Relaxed structures: I-42d CuAlSe2(110) on P4mm BaTiO3(110)

1 cell of CuAlSe2(110) on 2 of BaTiO3(110), with [1-11] along [1-11]; the film is strained by +2.4% and +2.1% in the plane and −1.6% along its normal. The learned potential PET-MAD placed the film on the substrate, for up to three pairs of terminations. DFT then relaxed up to 6 Å on each side of the interface, with the rest of the substrate held and the rest of the film rigid, and the same atoms of each slab alone.

The interface (12 Al, 14 Ba, 12 Cu, 42 O, 24 Se and 14 Ti atoms), relaxed in r2SCAN+rVV10:
118
Lattice="4.0379 5.6231 0 -4.0379 5.6231 0 0 0 56" pbc="T T F"
O -2.065 7.019 7.014
O 1.973 7.019 7.014
Ba -0.002 5.618 8.035
Ba -0.002 11.241 8.035
O -0.074 2.929 8.197
O -0.074 8.552 8.197
Ti -1.979 8.215 8.278
Ti 2.059 8.215 8.278
O -2.082 4.353 9.521
O 1.956 4.353 9.521
O -2.053 7.079 9.685
O 1.985 7.079 9.685
Ba 0.016 2.79 11.034
Ti -1.935 5.542 10.991
Ti 2.103 5.542 10.991
O -0.091 5.612 10.989
O 3.947 5.612 10.989
Ba 0.016 8.413 11.034
O -2.063 4.217 12.417
O 1.974 4.217 12.417
O -2.064 7.029 12.417
O 1.974 7.029 12.417
Ti -1.951 2.812 13.822
O -0.085 2.812 13.822
Ba -4.025 5.623 13.822
Ba 0.013 5.623 13.822
Ti -1.951 8.435 13.822
O -0.085 8.435 13.822
O -2.063 4.217 15.228
O 1.974 4.217 15.228
O -2.064 7.029 15.228
O 1.974 7.029 15.228
Ba 0.013 2.812 16.634
Ti -1.951 5.623 16.634
O -0.085 5.623 16.634
Ti 2.087 5.623 16.634
O 3.953 5.623 16.634
Ba 0.013 8.435 16.634
O -2.063 4.217 18.04
O 1.974 4.217 18.04
O -2.064 7.029 18.04
O 1.974 7.029 18.04
Ti -1.951 2.812 19.445
O -0.085 2.812 19.445
Ba -4.025 5.623 19.445
Ba 0.013 5.623 19.445
Ti -1.951 8.435 19.445
O -0.085 8.435 19.445
O -2.068 4.241 20.885
O 1.984 4.242 20.872
O -2.071 7.056 20.853
O 1.972 7.062 20.853
Ba 0.007 2.816 22.224
Ti -1.946 5.606 22.256
O -0.101 5.648 22.269
Ti 2.114 5.589 22.256
O 3.952 5.664 22.286
Ba 0.002 8.458 22.259
O -2.046 7.112 23.637
O 1.951 7.092 23.649
O -2.071 4.321 23.732
O 1.973 4.309 23.679
Ti -2.043 8.374 24.996
Ti 2.027 8.36 24.959
O -0.052 2.795 25.058
Ba 0.007 5.503 25.107
O -0.054 8.788 25.103
Ba 0.029 0.127 25.358
O -1.553 7.193 26.299
O 1.462 7.296 26.322
Al -0.074 8.149 26.967
Se 2.123 4.292 27.365
Se -2.075 4.24 27.52
Cu 0.09 3.35 28.009
Se -0.06 1.41 29.342
Cu 1.861 5.706 29.311
Al -1.996 5.803 29.318
Se -0.041 7.158 29.253
Al -0.052 2.929 31.232
Se -2.035 4.319 31.24
Cu -0.012 8.566 31.209
Se 1.973 4.273 31.254
Se -0.056 1.491 33.167
Al 1.98 5.74 33.17
Cu -2.056 5.755 33.175
Se -0.022 7.117 33.174
Cu -0.036 2.946 35.109
Se -2.075 4.301 35.116
Se 1.996 4.307 35.108
Al -0.042 8.55 35.111
Al -2.058 5.74 37.05
Se -0.056 7.114 37.046
Se -0.022 1.494 37.053
Cu 1.982 5.755 37.054
Al -0.042 2.927 38.99
Se -2.042 4.307 38.987
Se 1.963 4.301 38.995
Cu -0.036 8.569 38.988
Se -0.056 1.491 40.925
Al 1.98 5.74 40.928
Cu -2.056 5.755 40.933
Se -0.022 7.117 40.932
Cu -0.036 2.946 42.866
Se -2.075 4.301 42.874
Se 1.996 4.307 42.866
Al -0.042 8.55 42.869
Se -0.028 1.494 44.786
Al -2.092 5.715 44.819
Se -0.065 7.064 44.775
Cu 1.996 5.729 44.928
Al 0.002 2.942 46.74
Se -2.06 4.233 46.709
Se 2.071 4.178 46.778
Cu 0.117 8.187 46.915
Al 1.824 6.22 47.965
Cu -1.991 6.169 48.075
Se -0.112 1.524 48.636
Se -0.043 7.083 49.001

The strained slab of I-42d CuAlSe2(110) alone (12 Al, 12 Cu and 24 Se atoms), relaxed in r2SCAN+rVV10:
48
Lattice="4.0379 5.6231 0 -4.0379 5.6231 0 0 0 35.84" pbc="T T F"
Se 1.989 4.298 6.93
Se -2.112 4.349 7.288
Cu 0.043 3.372 7.842
Al -0.183 9.059 7.981
Cu 2.152 5.398 9.018
Se -0.022 1.439 9.225
Al -2.003 5.763 9.191
Se 0.067 7.006 9.158
Cu -0.004 8.545 11.025
Al -0.056 2.915 11.125
Se -2.032 4.322 11.149
Se 1.97 4.268 11.16
Se -0.046 1.503 13.068
Cu -2.046 5.767 13.077
Al 1.989 5.752 13.072
Se -0.012 7.13 13.075
Cu -0.027 2.958 15.01
Se -2.065 4.314 15.018
Se 2.006 4.319 15.01
Al -0.032 8.563 15.013
Se -0.046 7.126 16.947
Se -0.012 1.507 16.954
Al -2.048 5.752 16.951
Cu 1.992 5.767 16.956
Al -0.032 2.94 18.892
Se -2.032 4.319 18.889
Se 1.973 4.314 18.896
Cu -0.027 8.581 18.889
Se -0.046 1.503 20.826
Cu -2.046 5.767 20.835
Al 1.989 5.752 20.83
Se -0.012 7.13 20.833
Cu -0.027 2.958 22.768
Se -2.065 4.314 22.775
Se 2.006 4.319 22.768
Al -0.032 8.563 22.771
Se -0.018 1.506 24.688
Al -2.082 5.727 24.72
Se -0.055 7.076 24.677
Cu 2.006 5.742 24.829
Al 0.012 2.955 26.642
Se -2.05 4.246 26.61
Se 2.081 4.191 26.679
Cu 0.127 8.2 26.817
Al 1.834 6.233 27.867
Cu -1.981 6.181 27.977
Se -0.102 1.536 28.538
Se -0.033 7.096 28.903
